Relaxed point defects in Sr2Zr7O16 (R-3)

Each is one defect in a periodic cell, named by the atoms that it adds and removes. Nearby atoms may have rearranged, and its site needn't be the most stable one. Unless it was free, the lattice is the bulk crystal's, which may come from another functional.

One interstitial Ni atom (NiO96Sr12Zr42, charge -1, atomic moments summing to 0.6 μB), loosely relaxed in r2SCAN:
151
Lattice="6.4171 -11.1148 0 -3.2086 -9.2623 8.9444 -9.6257 -1.8525 -8.9444" pbc="T T T"
O -5.551 -8.972 -7.817
O -8.778 -3.408 -7.806
O -6.421 -11.111 -6.353
O -3.215 -9.252 -6.4
O -6.457 -3.693 -6.381
O -9.629 -5.559 -6.338
Zr -5.592 -12.956 -5.86
Zr -2.029 -10.892 -5.867
Zr -5.243 -9.464 -5.867
Zr -8.798 -7.401 -5.857
Zr -5.211 -5.348 -5.854
Zr -8.453 -3.915 -5.85
O -4.19 -14.506 -5.271
O -1.432 -13.026 -5.262
O -4.063 -11.349 -5.29
O -7.389 -8.941 -5.286
O -4.606 -7.479 -5.275
O -7.261 -5.804 -5.273
O -4.262 -3.401 -5.189
O -5.03 -16.598 -3.665
O -2.241 -15.137 -3.664
O -5.576 -12.729 -3.678
O -8.232 -11.039 -3.676
O -1.832 -11.026 -3.673
O -5.445 -9.576 -3.676
O 0.977 -9.564 -3.663
O -8.782 -7.171 -3.67
O -2.358 -7.155 -3.67
O 0.807 -12.668 -3.627
O -5.034 -5.491 -3.646
O -2.245 -4.051 -3.63
Zr -4.398 -14.607 -3.087
Zr -7.623 -13.183 -3.104
Zr -1.207 -13.163 -3.074
Zr -4.022 -11.106 -3.117
Zr 2.387 -11.127 -3.084
Zr -7.604 -9.036 -3.107
Zr -1.175 -9.025 -3.092
Zr -10.827 -7.618 -3.083
Zr -4.399 -7.6 -3.091
Zr -7.241 -5.565 -3.09
Zr -0.783 -5.519 -3.096
Zr -4.397 -3.497 -3.064
O -3.217 -12.96 -2.609
O -9.626 -9.264 -2.556
O -3.202 -9.246 -2.561
O -6.417 -7.41 -2.601
O 0.007 -7.394 -2.59
O -3.201 -1.862 -2.608
O -6.416 -14.819 -2.532
O -0.008 -14.811 -2.544
O -7.328 -12.617 -1.17
O -4.593 -11.116 -1.167
O -7.285 -9.52 -1.156
O -4.125 -18.199 -1.135
O -7.838 -16.707 -1.131
O -1.428 -16.705 -1.14
O -4.063 -15.116 -1.142
O -0.921 -12.635 -1.131
O -11.047 -11.147 -1.13
O 1.794 -11.145 -1.129
O -0.855 -9.552 -1.141
O -4.128 -7.082 -1.133
O 2.295 -7.094 -1.124
O -1.436 -5.603 -1.131
O -4.078 -3.998 -1.114
O -0.93 -1.502 -1.144
Zr -6.381 -11.08 -0.116
Sr -6.414 -18.524 0
Zr -3.2 -16.661 0.014
Sr -6.409 -14.819 0.013
Sr 0 -14.823 0.008
Sr -9.624 -12.974 0.008
Sr -3.194 -12.97 -0.044
Sr 3.215 -12.965 -0.003
Zr 0 -11.108 0.006
Sr -9.635 -9.253 -0.007
Sr -3.193 -9.263 -0.003
Sr 3.214 -9.263 -0.007
Sr -6.413 -7.402 0.004
Sr 0.002 -7.403 0.001
Zr -3.195 -5.566 -0.005
Sr 0.002 -3.705 0.036
O -5.508 -20.699 1.131
O -2.34 -18.231 1.133
O -4.994 -16.639 1.127
O -2.267 -15.184 1.142
O -5.444 -12.718 1.071
O 0.869 -12.673 1.127
O -1.749 -11.051 1.139
O 4.638 -11.082 1.135
O -8.257 -11.033 1.112
O -5.49 -9.576 1.1
O 0.926 -9.581 1.129
O -2.345 -7.124 1.138
O -4.985 -5.532 1.138
O 1.43 -5.528 1.139
O -2.29 -4.037 1.143
O -8.698 -15.171 1.152
Ni -7.054 -12.259 1.937
O -3.129 -12.983 2.365
O 3.212 -12.969 2.548
O -6.414 -7.418 2.547
O -3.238 -20.34 2.597
O 0.01 -14.822 2.594
O -3.208 -9.279 2.599
O -0.003 -7.412 2.552
O -6.378 -14.809 2.657
Zr -2.024 -18.722 3.092
Zr -5.582 -16.657 3.091
Zr 0.834 -16.671 3.088
Zr -1.999 -14.586 3.114
Zr 4.399 -14.621 3.093
Zr -5.042 -13.227 3.146
Zr 1.186 -13.184 3.082
Zr -8.874 -11.056 3.15
Zr -2.381 -11.148 3.103
Zr -5.224 -9.08 3.065
Zr 1.192 -9.06 3.084
Zr -2.033 -7.639 3.093
O -3.994 -15.139 3.648
O -4.592 -11.201 3.639
O -4.183 -18.2 3.675
O -1.37 -16.748 3.676
O 2.37 -15.069 3.671
O -0.927 -12.629 3.66
O 1.821 -11.187 3.659
O -7.289 -9.493 3.671
O -0.844 -9.509 3.671
O -4.176 -7.101 3.66
O -1.393 -5.637 3.673
O 0.855 -16.438 5.278
O -1.762 -14.756 5.309
O 0.992 -13.284 5.267
O -2.365 -10.85 5.3
O -5.032 -9.197 5.252
O -2.237 -7.733 5.278
Zr 2.028 -18.327 5.848
Zr -1.227 -12.754 5.845
Zr -4.377 -11.373 5.836
Zr -1.192 -16.877 5.863
Zr 2.379 -14.828 5.862
Zr -0.826 -9.28 5.859
O 3.209 -16.679 6.349
O -0.003 -11.124 6.344
O 0.007 -18.529 6.398
O -3.192 -12.965 6.575
O 2.348 -18.816 7.806
O -0.826 -13.263 7.811
Zr 0 -14.812 8.934
Zr -3.213 -9.269 8.93

One interstitial Cl atom (ClO48Sr6Zr21, charge -1), loosely relaxed in r2SCAN:
76
Lattice="-3.2086 -1.8525 -8.9444 9.6257 -5.5574 0 0 -11.1148 0" pbc="T T T"
Zr -3.17 -12.958 -8.889
Zr 0.021 -7.385 -8.933
O -2.268 -11.24 -7.925
O 4.514 -7.454 -7.925
O -2.173 -3.486 -7.911
O 4.049 -14.533 -7.83
O 1.471 -12.874 -7.814
O 4.19 -11.487 -7.827
O 0.716 -8.993 -7.813
O -1.718 -7.209 -7.81
O 1.06 -5.975 -7.812
O 6.439 -14.578 -6.63
O 3.034 -9.365 -6.626
O 0.212 -3.799 -6.587
O -0.054 -11.162 -6.297
O 6.422 -11.009 -6.295
O 3.324 -5.585 -6.292
Zr -2.068 -10.628 -5.979
Zr 3.878 -7.591 -5.978
Zr -1.746 -3.967 -5.959
Zr 4.372 -14.912 -5.855
Zr 7.262 -12.849 -5.873
Zr 1.121 -9.519 -5.871
Cl 6.44 -7.386 -5.886
Zr 1.313 -5.38 -5.869
Zr 0.968 -12.959 -5.834
Zr 4.351 -10.995 -5.849
O 2.31 -14.483 -5.25
O 5.022 -12.996 -5.253
O -0.977 -8.876 -5.306
O 1.803 -7.524 -5.317
O -0.758 -5.798 -5.315
O 2.367 -11.376 -5.242
O 5.671 -16.23 -5.088
O 4.879 -9.206 -5.11
O -0.839 -2.291 -5.08
O 7.924 -16.636 -3.758
O 7.325 -9.619 -3.769
O 4.085 -7.069 -3.77
O 7.268 -12.711 -3.691
O 0.997 -9.577 -3.689
O 1.422 -5.463 -3.693
O 0.976 -12.689 -3.517
O 4.585 -11.124 -3.533
O 4.139 -3.929 -3.519
Zr 8.491 -14.645 -3.099
Zr 5.247 -9.066 -3.102
Zr 2.056 -7.563 -3.107
Zr 8.497 -7.582 -3.076
Zr -0.85 -5.551 -3.125
Zr 5.589 -5.538 -3.086
Zr 5.232 -13.173 -3.043
Zr 2.411 -11.119 -3.025
Zr 2.058 -3.459 -3.028
O 0.018 -7.4 -2.659
O 6.452 -7.405 -2.616
O 6.49 -14.836 -2.535
O 3.239 -12.946 -2.486
O 3.227 -9.198 -2.538
O -0.016 -3.721 -2.54
O 8.188 -11.147 -1.18
O 2.287 -7.02 -1.178
O 8.823 -15.141 -1.15
O 5.555 -12.675 -1.108
O 1.807 -11.087 -1.08
O 5.561 -9.576 -1.136
O 8.784 -7.049 -1.106
O 4.998 -5.59 -1.13
O 2.343 -3.967 -1.102
Sr 6.41 -7.438 -0.091
Sr 0.01 -7.346 -0.102
Sr 6.469 -14.828 -0.016
Sr 3.289 -12.968 -0.033
Zr 6.433 -11.111 -0.019
Sr 3.223 -9.245 -0.013
Sr 0.016 -3.678 -0.012

One interstitial Cl atom (ClO48Sr6Zr21, atomic moments summing to 0.9 μB), loosely relaxed in r2SCAN:
76
Lattice="-3.2086 -1.8525 -8.9444 9.6257 -5.5574 0 0 -11.1148 0" pbc="T T T"
Sr 6.406 -14.794 -8.926
Sr 3.034 -5.527 -8.903
Sr 0.087 -3.804 -8.889
Zr 6.397 -7.577 -8.666
O 4.161 -11.422 -7.853
O 0.876 -8.984 -7.907
O 4.043 -14.481 -7.789
O 1.458 -12.939 -7.804
O -1.792 -7.381 -7.822
O 4.61 -7.402 -7.808
O 0.853 -5.944 -7.765
O -2.314 -3.509 -7.775
O -2.312 -11.531 -7.739
O 6.419 -14.836 -6.411
O 0.003 -11.107 -6.366
O 3.232 -9.263 -6.436
O 3.216 -5.543 -6.39
O -0.007 -3.7 -6.376
O 6.433 -11.117 -6.341
Zr 4.388 -15.033 -5.864
Zr 0.858 -12.951 -5.859
Zr 7.25 -12.971 -5.879
Zr 4.412 -10.918 -5.902
Zr 1.23 -9.485 -5.947
Zr -1.994 -10.903 -5.82
Zr 4.017 -7.387 -5.833
Zr 1.203 -5.36 -5.844
Zr -1.998 -3.959 -5.772
O 1.861 -7.428 -5.359
O 2.221 -14.511 -5.289
O 5.043 -13.045 -5.298
O 2.424 -11.442 -5.348
O -0.988 -8.938 -5.272
O 5.454 -8.935 -5.282
O -0.846 -5.792 -5.262
O 5.578 -5.815 -5.287
O -1.387 -1.922 -5.237
O 1.258 -9.49 -3.947
O 0.849 -12.664 -3.659
O 7.235 -12.678 -3.674
O 4.601 -11.026 -3.692
O 4.053 -7.169 -3.682
O 1.392 -5.487 -3.674
O 4.113 -4.086 -3.714
O 7.81 -16.554 -3.635
O 7.391 -9.586 -3.648
Zr 8.276 -14.514 -3.098
Zr 5.195 -13.135 -3.125
Zr 2.45 -11.122 -3.107
Zr 5.249 -9.046 -3.087
Zr 2.021 -7.63 -3.139
Zr 8.457 -7.576 -3.073
Zr -0.812 -5.564 -3.081
Zr 5.543 -5.578 -3.113
Zr 2.034 -3.502 -3.103
O 6.297 -14.805 -2.658
O 3.228 -13.003 -2.699
O -0.002 -7.418 -2.718
O 6.436 -7.398 -2.601
O 0.003 -3.682 -2.561
O 3.261 -9.25 -2.512
Cl 0.57 -9.896 -1.616
O 5.497 -12.617 -1.164
O 2.254 -7.066 -1.175
O 4.969 -5.577 -1.159
O 2.352 -4 -1.151
O 8.231 -11.156 -1.135
O 5.586 -9.548 -1.141
O 8.743 -7.044 -1.099
O 8.244 -14.644 -1.035
O 2.182 -11.364 -1.041
Zr 6.423 -11.116 -0.013
Sr 3.221 -9.299 -0.014
Sr 6.407 -7.408 -0.035
Zr 3.183 -5.593 -0.039
Sr 0.017 -3.736 -0.023

One interstitial Cl atom (ClO96Sr12Zr42, charge +1), loosely relaxed in r2SCAN:
151
Lattice="6.4171 -11.1148 0 -3.2086 -9.2623 8.9444 -9.6257 -1.8525 -8.9444" pbc="T T T"
O -8.76 -3.398 -7.864
O -5.551 -8.956 -7.797
O -6.433 -11.1 -6.37
O -3.212 -9.269 -6.351
O -9.621 -5.55 -6.352
O -6.402 -3.718 -6.415
Zr -5.617 -12.938 -5.911
Zr -2.001 -10.924 -5.866
Zr -8.791 -7.398 -5.853
Zr -5.198 -5.357 -5.878
Zr -8.416 -3.911 -5.909
Zr -5.24 -9.48 -5.848
O -4.198 -14.477 -5.324
O -1.365 -13.02 -5.326
O -4.061 -11.372 -5.292
O -7.394 -8.947 -5.263
O -7.212 -5.862 -5.32
O -4.584 -7.487 -5.249
O -2.099 -15.099 -3.844
O -5.603 -12.704 -3.709
O 0.861 -12.741 -3.67
O -8.255 -11.031 -3.666
O -1.809 -11.037 -3.684
O -5.437 -9.59 -3.664
O -8.763 -7.133 -3.654
O -5.025 -5.491 -3.679
O -2.241 -4.026 -3.657
O -5.008 -16.548 -3.647
O 0.966 -9.62 -3.623
O -2.369 -7.18 -3.633
Zr -4.513 -14.501 -3.234
Zr -7.158 -5.586 -3.187
Zr -1.176 -13.18 -3.122
Zr -7.662 -13.143 -3.107
Zr -4.023 -11.12 -3.101
Zr -1.169 -9.07 -3.072
Zr -7.599 -9.05 -3.081
Zr -10.802 -7.576 -3.056
Zr -4.401 -7.644 -3.059
Zr -0.835 -5.568 -3.063
Zr -4.386 -3.497 -3.077
Zr 2.405 -11.143 -3.048
O -3.204 -12.983 -2.698
O -6.474 -14.789 -2.619
O -6.399 -7.423 -2.598
O 0.003 -7.419 -2.587
O -3.203 -1.866 -2.571
O -3.198 -9.278 -2.534
O -9.625 -9.234 -2.54
O -6.407 -3.717 -2.536
Cl -2.769 -15.484 -1.357
O -0.922 -12.614 -1.155
O -1.267 -16.759 -1.137
O -7.863 -16.69 -1.136
O -4.378 -14.701 -1.114
O -7.344 -12.631 -1.148
O -4.619 -11.159 -1.142
O -11.063 -11.132 -1.145
O 1.8 -11.149 -1.11
O -7.265 -9.569 -1.136
O -0.862 -9.558 -1.124
O -4.116 -7.099 -1.118
O 2.289 -7.088 -1.117
O -1.433 -5.591 -1.118
O -4.079 -4.008 -1.121
O -0.922 -1.523 -1.134
O -4.107 -18.193 -1.046
Sr -6.47 -18.539 0.012
Sr -6.506 -14.79 0.009
Sr 0.008 -14.822 0.013
Sr -9.641 -12.967 -0.012
Sr 3.208 -12.979 0.013
Sr -3.198 -12.865 0.045
Zr -6.404 -11.126 -0.004
Zr 0.004 -11.122 0.001
Sr -9.613 -9.35 -0.012
Sr -3.188 -9.254 0.013
Sr 3.195 -9.252 -0.008
Sr -6.362 -7.458 0.027
Sr -0.008 -7.407 0.017
Zr -3.213 -5.56 0.012
Zr 3.192 -5.559 0.009
Sr -0.005 -3.705 -0.004
Zr -3.278 -16.965 0.42
O -5.496 -20.698 1.125
O -8.718 -15.145 1.13
O 0.849 -12.685 1.135
O -8.185 -11.098 1.133
O 4.614 -11.077 1.105
O -5.483 -9.604 1.145
O 0.908 -9.58 1.134
O -4.99 -5.535 1.15
O 1.416 -5.529 1.135
O -2.293 -4.034 1.142
O -2.244 -18.432 1.176
O -5.081 -16.698 1.179
O -5.561 -12.661 1.155
O -1.766 -11.072 1.153
O -2.35 -7.107 1.15
O -2.343 -15.336 1.282
O -3.198 -12.986 2.548
O -3.189 -20.387 2.619
O -6.404 -14.838 2.584
O -0.013 -14.826 2.608
O 3.192 -12.968 2.554
O -3.199 -9.26 2.604
O -6.396 -7.43 2.587
O -0.01 -7.397 2.559
Zr 0.833 -16.668 3.102
Zr -2.015 -14.632 3.149
Zr 4.403 -14.624 3.082
Zr -5.227 -13.188 3.097
Zr 1.167 -13.181 3.092
Zr -8.783 -11.123 3.081
Zr -2.372 -11.109 3.104
Zr -5.196 -9.073 3.103
Zr 1.179 -9.051 3.082
Zr -2.033 -7.608 3.103
Zr -1.972 -18.821 3.204
Zr -5.633 -16.673 3.181
O -4.151 -18.195 3.661
O -1.377 -16.788 3.706
O -4.068 -15.066 3.705
O 2.365 -15.065 3.677
O -7.384 -12.668 3.671
O -0.982 -12.648 3.683
O -4.587 -11.199 3.674
O 1.786 -11.178 3.651
O -7.246 -9.518 3.703
O -0.854 -9.493 3.676
O -4.164 -7.087 3.681
O -1.385 -5.613 3.705
O 0.856 -16.426 5.297
O -1.814 -14.757 5.299
O 0.931 -13.287 5.274
O -2.366 -10.867 5.285
O -5.008 -9.192 5.292
O -2.231 -7.707 5.293
Zr 2.042 -18.301 5.863
Zr -1.191 -16.877 5.879
Zr 2.359 -14.826 5.859
Zr -1.182 -12.752 5.869
Zr -4.398 -11.32 5.866
Zr -0.842 -9.251 5.853
O 0.006 -18.528 6.391
O 3.232 -16.651 6.37
O -3.209 -12.972 6.399
O -0.021 -11.103 6.362
O 2.338 -18.803 7.812
O -0.869 -13.26 7.821
Zr -3.215 -9.256 8.927

One interstitial Mg atom (MgO48Sr6Zr21), loosely relaxed in r2SCAN:
76
Lattice="-3.2086 -1.8525 -8.9444 9.6257 -5.5574 0 0 -11.1148 0" pbc="T T T"
Sr 6.4 -14.801 -8.93
Sr 0.004 -11.145 -8.923
Sr 6.433 -11.08 -8.854
Zr 0.013 -7.389 -8.939
Sr 3.203 -5.565 -8.927
O 4.072 -14.534 -7.832
O 1.454 -12.925 -7.81
O 4.149 -11.433 -7.805
O 0.864 -9.002 -7.81
O -1.786 -7.37 -7.813
O 0.943 -5.949 -7.795
O -2.361 -11.556 -7.699
O 4.734 -7.361 -7.703
O -2.453 -3.284 -7.707
O 0.011 -3.744 -6.695
Mg 6.382 -7.441 -6.508
O 6.423 -14.802 -6.376
O 3.192 -9.251 -6.403
O 0.01 -11.138 -6.331
O 6.453 -11.086 -6.293
O 3.171 -5.535 -6.333
Zr 4.381 -15.014 -5.881
Zr 0.79 -13.062 -5.852
Zr 7.245 -12.937 -5.86
Zr 4.419 -10.896 -5.872
Zr 1.183 -9.488 -5.866
Zr -1.918 -10.759 -5.802
Zr 3.82 -7.38 -5.77
Zr 1.152 -5.274 -5.807
Zr -1.796 -4.057 -5.742
O -1.54 -1.929 -5.362
O 2.281 -14.457 -5.315
O 5.01 -13.022 -5.307
O 2.375 -11.339 -5.283
O -0.935 -8.907 -5.288
O 5.452 -8.835 -5.305
O -0.801 -5.916 -5.295
O 5.621 -5.9 -5.34
O 1.769 -7.492 -5.24
O 7.807 -16.549 -3.711
O 7.256 -12.759 -3.691
O 0.811 -12.664 -3.668
O 4.611 -11.024 -3.701
O 4.015 -7.146 -3.66
O 4.239 -4.035 -3.731
O 7.329 -9.666 -3.63
O 0.955 -9.58 -3.646
O 1.456 -5.505 -3.618
Zr 2.399 -11.126 -3.153
Zr 8.47 -7.742 -3.187
Zr 8.43 -14.552 -3.091
Zr 5.221 -13.192 -3.115
Zr 5.239 -9.049 -3.085
Zr 5.606 -5.568 -3.092
Zr -0.76 -5.483 -3.078
Zr 1.919 -3.493 -3.131
Zr 1.989 -7.626 -3.021
O 3.195 -12.983 -2.678
O 6.446 -7.421 -2.666
O 3.215 -9.274 -2.552
O -0.013 -7.382 -2.574
O 6.419 -14.824 -2.512
O 0.008 -3.69 -2.283
O 5.487 -12.626 -1.165
O 1.802 -11.16 -1.161
O 8.67 -7.068 -1.185
O 2.399 -4.02 -1.164
O 8.757 -15.075 -1.132
O 8.196 -11.147 -1.12
O 5.551 -9.528 -1.127
O 2.274 -7.133 -1.084
O 5.011 -5.63 -1.148
Zr -0.003 -11.144 -0.245
Sr 3.229 -12.984 -0.111
Zr 6.418 -11.11 -0.018
Sr 6.429 -7.417 -0.011

One interstitial Mg atom (MgO48Sr6Zr21, charge +1, atomic moments summing to 0.6 μB), loosely relaxed in r2SCAN:
76
Lattice="-3.2086 -1.8525 -8.9444 9.6257 -5.5574 0 0 -11.1148 0" pbc="T T T"
Sr 3.216 -16.664 -8.939
Sr 6.414 -14.8 -8.919
Sr 0.009 -11.122 -8.939
Zr 0.019 -7.391 -8.941
Sr -3.191 -5.519 -8.899
O 4.075 -14.513 -7.82
O 1.456 -12.906 -7.817
O 4.149 -11.421 -7.815
O 0.876 -8.975 -7.815
O -1.773 -7.36 -7.813
O 0.947 -5.917 -7.805
O -2.35 -11.541 -7.699
O 4.754 -7.357 -7.703
O -2.428 -3.277 -7.71
O 0.024 -3.717 -6.599
Mg 6.403 -7.414 -6.512
O 6.428 -14.789 -6.375
O 3.2 -9.246 -6.39
O 0.015 -11.11 -6.345
O 6.449 -11.087 -6.327
O 3.191 -5.53 -6.345
Zr 4.386 -15 -5.876
Zr 0.832 -13.001 -5.876
Zr 7.252 -12.929 -5.865
Zr 4.421 -10.896 -5.883
Zr 1.191 -9.468 -5.869
Zr -1.911 -10.741 -5.797
Zr 3.84 -7.376 -5.78
Zr 1.182 -5.3 -5.844
Zr -1.845 -4.05 -5.768
O -1.517 -1.917 -5.357
O 2.254 -14.472 -5.299
O 5.021 -13.014 -5.298
O 2.377 -11.35 -5.294
O -0.931 -8.889 -5.284
O 5.481 -8.826 -5.317
O 1.773 -7.47 -5.256
O -0.802 -5.867 -5.291
O 5.633 -5.882 -5.338
O 7.834 -16.55 -3.703
O 0.826 -12.691 -3.687
O 7.272 -12.724 -3.681
O 4.613 -11.007 -3.709
O 0.971 -9.568 -3.659
O 4.022 -7.138 -3.672
O 4.218 -4.025 -3.714
O 7.358 -9.635 -3.649
O 1.421 -5.477 -3.643
Zr 2.409 -11.113 -3.151
Zr 8.454 -7.686 -3.173
Zr 8.44 -14.548 -3.092
Zr 5.231 -13.168 -3.107
Zr 5.242 -9.039 -3.089
Zr 5.601 -5.553 -3.094
Zr -0.782 -5.514 -3.059
Zr 1.984 -3.485 -3.099
Zr 2.001 -7.609 -3.032
O 3.212 -12.961 -2.652
O 6.442 -7.403 -2.657
O 3.219 -9.258 -2.554
O 0 -7.384 -2.566
O 6.426 -14.81 -2.539
O 0.013 -3.684 -2.384
O 5.503 -12.617 -1.156
O 1.806 -11.147 -1.165
O 8.686 -7.066 -1.186
O 5.013 -5.605 -1.151
O 8.758 -15.071 -1.135
O 8.218 -11.136 -1.115
O 5.564 -9.524 -1.139
O 2.286 -7.106 -1.099
O 2.391 -3.993 -1.149
Zr 0.006 -11.124 -0.242
Sr 3.237 -12.961 -0.066
Zr 6.428 -11.098 -0.021
Sr 6.436 -7.404 -0.009

One interstitial Mg atom (MgO96Sr12Zr42, charge +2), relaxed in r2SCAN:
151
Lattice="6.4171 -11.1148 0 -3.2086 -9.2623 8.9444 -9.6257 -1.8525 -8.9444" pbc="T T T"
O -5.565 -8.96 -7.817
O -8.768 -3.409 -7.815
O -6.422 -11.118 -6.364
O -3.229 -9.267 -6.41
O -9.641 -5.561 -6.374
O -6.454 -3.709 -6.375
Zr -5.587 -12.961 -5.873
Zr -2.044 -10.898 -5.874
Zr -5.261 -9.466 -5.87
Zr -8.792 -7.392 -5.877
Zr -5.237 -5.368 -5.874
Zr -8.492 -3.936 -5.856
O -4.19 -14.51 -5.279
O -1.47 -13.039 -5.273
O -4.064 -11.354 -5.285
O -7.387 -8.94 -5.285
O -4.61 -7.485 -5.279
O -7.27 -5.806 -5.284
O -5.034 -16.595 -3.672
O -2.25 -15.137 -3.657
O -5.585 -12.722 -3.679
O 0.797 -12.715 -3.689
O -1.832 -11.052 -3.675
O -8.231 -11.037 -3.676
O -5.453 -9.58 -3.669
O 0.986 -9.606 -3.706
O -8.777 -7.164 -3.677
O -2.359 -7.179 -3.667
O -5.017 -5.464 -3.699
O -2.227 -4.07 -3.69
Zr -4.409 -14.611 -3.086
Zr -7.638 -13.187 -3.139
Zr -4.03 -11.125 -3.134
Zr 2.375 -11.12 -3.095
Zr -1.189 -9.068 -3.088
Zr -7.607 -9.02 -3.137
Zr -10.816 -7.604 -3.085
Zr -4.402 -7.617 -3.089
Zr -7.254 -5.564 -3.089
Zr -0.809 -5.604 -3.052
Zr -4.396 -3.506 -3.089
Zr -1.237 -13.18 -3.049
O -0.001 -14.816 -2.557
O -3.236 -12.965 -2.579
O -9.617 -9.258 -2.557
O -3.215 -9.271 -2.557
O -6.414 -7.401 -2.6
O 0.014 -7.444 -2.592
O -3.209 -1.856 -2.646
O -6.429 -14.809 -2.55
O 1.77 -11.16 -1.163
O -4.06 -4.006 -1.16
O -0.923 -1.516 -1.163
O -4.113 -18.2 -1.132
O -7.845 -16.687 -1.133
O -1.431 -16.702 -1.137
O -4.09 -15.107 -1.125
O -7.362 -12.657 -1.15
O -0.942 -12.656 -1.119
O -11.046 -11.143 -1.136
O -4.619 -11.142 -1.145
O -0.875 -9.575 -1.139
O -7.294 -9.524 -1.146
O -4.129 -7.094 -1.133
O 2.297 -7.084 -1.144
O -1.416 -5.604 -1.127
Zr -6.426 -11.112 -0.234
Sr -6.417 -18.513 0.001
Zr -3.215 -16.662 -0.007
Sr -6.427 -14.821 -0.002
Sr 0.002 -14.826 -0.013
Sr -9.641 -12.975 0.005
Sr -3.215 -12.971 0.021
Sr 3.21 -12.974 -0.01
Zr 0.002 -11.121 -0.005
Sr -9.63 -9.255 -0.009
Sr -3.207 -9.265 -0.005
Sr 3.208 -9.264 -0.007
Sr -6.419 -7.394 0.006
Sr 0.009 -7.423 0.002
Zr -3.207 -5.567 0.004
Sr -0.004 -3.706 -0.015
O -5.496 -20.707 1.128
O -2.337 -18.23 1.135
O -4.987 -16.644 1.138
O -8.712 -15.137 1.132
O -2.295 -15.147 1.137
O 0.867 -12.674 1.116
O -1.787 -11.092 1.132
O 4.643 -11.088 1.125
O 0.912 -9.605 1.125
O -2.343 -7.119 1.132
O -4.983 -5.532 1.132
O 1.429 -5.52 1.122
O -2.302 -4.037 1.127
O -5.623 -12.565 1.249
O -8.072 -11.084 1.25
O -5.561 -9.703 1.251
O 3.207 -12.964 2.534
Mg -6.418 -11.117 2.451
O 0.019 -7.411 2.535
O -3.23 -20.375 2.587
O 0.017 -18.501 2.569
O -6.415 -14.846 2.592
O 0.008 -14.813 2.569
O -3.195 -12.991 2.574
O -3.186 -9.246 2.592
Zr -2.025 -18.729 3.069
Zr -5.593 -16.704 3.084
Zr 0.847 -16.625 3.089
Zr -1.98 -14.641 3.089
Zr 4.392 -14.617 3.078
Zr 1.185 -13.172 3.066
Zr -2.36 -11.111 3.073
Zr 1.197 -9.07 3.076
Zr -1.981 -7.602 3.082
Zr -5.139 -13.364 3.16
Zr -9.007 -11.107 3.16
Zr -5.107 -8.884 3.158
O -7.353 -12.56 3.615
O -4.706 -11.203 3.616
O -7.2 -9.59 3.614
O -4.188 -18.225 3.66
O -1.384 -16.744 3.662
O -4.021 -15.128 3.674
O 2.359 -15.054 3.663
O -0.966 -12.649 3.659
O 1.81 -11.189 3.654
O -0.84 -9.508 3.662
O -4.136 -7.033 3.672
O -1.375 -5.628 3.664
O -2.39 -10.875 5.244
O 0.852 -16.423 5.286
O -1.807 -14.755 5.285
O 0.971 -13.276 5.261
O -4.99 -9.16 5.253
O -2.233 -7.717 5.278
Zr -4.398 -11.322 5.848
Zr 2.048 -18.284 5.894
Zr -1.183 -16.88 5.854
Zr 2.376 -14.819 5.861
Zr -1.185 -12.759 5.853
Zr -0.83 -9.259 5.854
O -0.011 -11.111 6.337
O 0.007 -18.534 6.386
O 3.22 -16.655 6.368
O -3.216 -12.973 6.381
O 2.345 -18.807 7.821
O -0.864 -13.253 7.805
Zr -0.007 -14.823 8.929
Zr -3.204 -9.264 8.941

One interstitial Al atom (AlO48Sr6Zr21, charge +3), loosely relaxed in r2SCAN:
76
Lattice="-3.2086 -1.8525 -8.9444 9.6257 -5.5574 0 0 -11.1148 0" pbc="T T T"
Sr 6.399 -14.811 -8.91
O 1.429 -12.94 -7.852
O 4.104 -11.432 -7.856
O 4.057 -14.515 -7.842
O 0.872 -8.962 -7.813
O -1.793 -7.391 -7.816
O 0.899 -5.876 -7.815
O -2.409 -11.656 -7.629
O 4.853 -7.376 -7.635
O -2.485 -3.212 -7.64
Al 6.396 -7.415 -6.539
O 6.405 -14.835 -6.353
O -0.007 -11.111 -6.369
O 6.411 -11.122 -6.392
O 3.206 -9.257 -6.358
O 3.19 -5.556 -6.374
O -0.021 -3.698 -6.371
Zr 4.343 -14.988 -5.908
Zr 0.884 -12.956 -5.919
Zr 7.235 -12.961 -5.876
Zr 4.381 -10.956 -5.929
Zr 1.173 -9.462 -5.873
Zr 1.181 -5.355 -5.868
Zr -1.911 -10.76 -5.761
Zr 3.829 -7.381 -5.76
Zr -1.957 -4.102 -5.779
O 5.56 -8.752 -5.39
O 5.671 -6.016 -5.385
O -1.639 -1.924 -5.379
O 2.242 -14.498 -5.309
O 5 -13.027 -5.316
O 2.361 -11.382 -5.32
O -0.95 -8.898 -5.271
O 1.748 -7.474 -5.263
O -0.835 -5.854 -5.276
O 4.604 -10.994 -3.755
O 7.833 -16.575 -3.682
O 0.783 -12.726 -3.744
O 7.255 -12.724 -3.678
O 0.96 -9.586 -3.666
O 7.389 -9.615 -3.696
O 4.009 -7.159 -3.677
O 1.378 -5.486 -3.665
O 4.204 -4.058 -3.738
Zr 2.396 -11.119 -3.163
Zr 8.425 -14.557 -3.094
Zr 5.219 -13.181 -3.117
Zr 5.224 -9.056 -3.093
Zr 8.403 -7.631 -3.149
Zr -0.812 -5.579 -3.053
Zr 5.563 -5.568 -3.077
Zr 2.01 -3.505 -3.099
Zr 1.982 -7.625 -3.032
O 3.2 -12.966 -2.661
O 6.411 -14.824 -2.561
O 3.204 -9.274 -2.56
O 6.412 -7.414 -2.637
O -0.018 -3.69 -2.566
O -0.014 -7.415 -2.546
O 5.481 -12.641 -1.167
O 1.796 -11.165 -1.167
O 5.543 -9.537 -1.165
O 8.67 -7.102 -1.175
O 4.991 -5.598 -1.151
O 8.731 -15.084 -1.122
O 8.22 -11.136 -1.12
O 2.277 -7.111 -1.103
O 2.341 -3.994 -1.149
Zr -0.005 -11.122 -0.291
Zr 6.41 -11.119 -0.058
Sr 3.222 -12.97 -0.022
Sr 3.21 -9.27 -0.014
Sr 6.4 -7.418 -0.004
Zr 3.196 -5.554 0
Sr -0.008 -3.707 -0.027
Sr 6.398 -3.699 -0.014
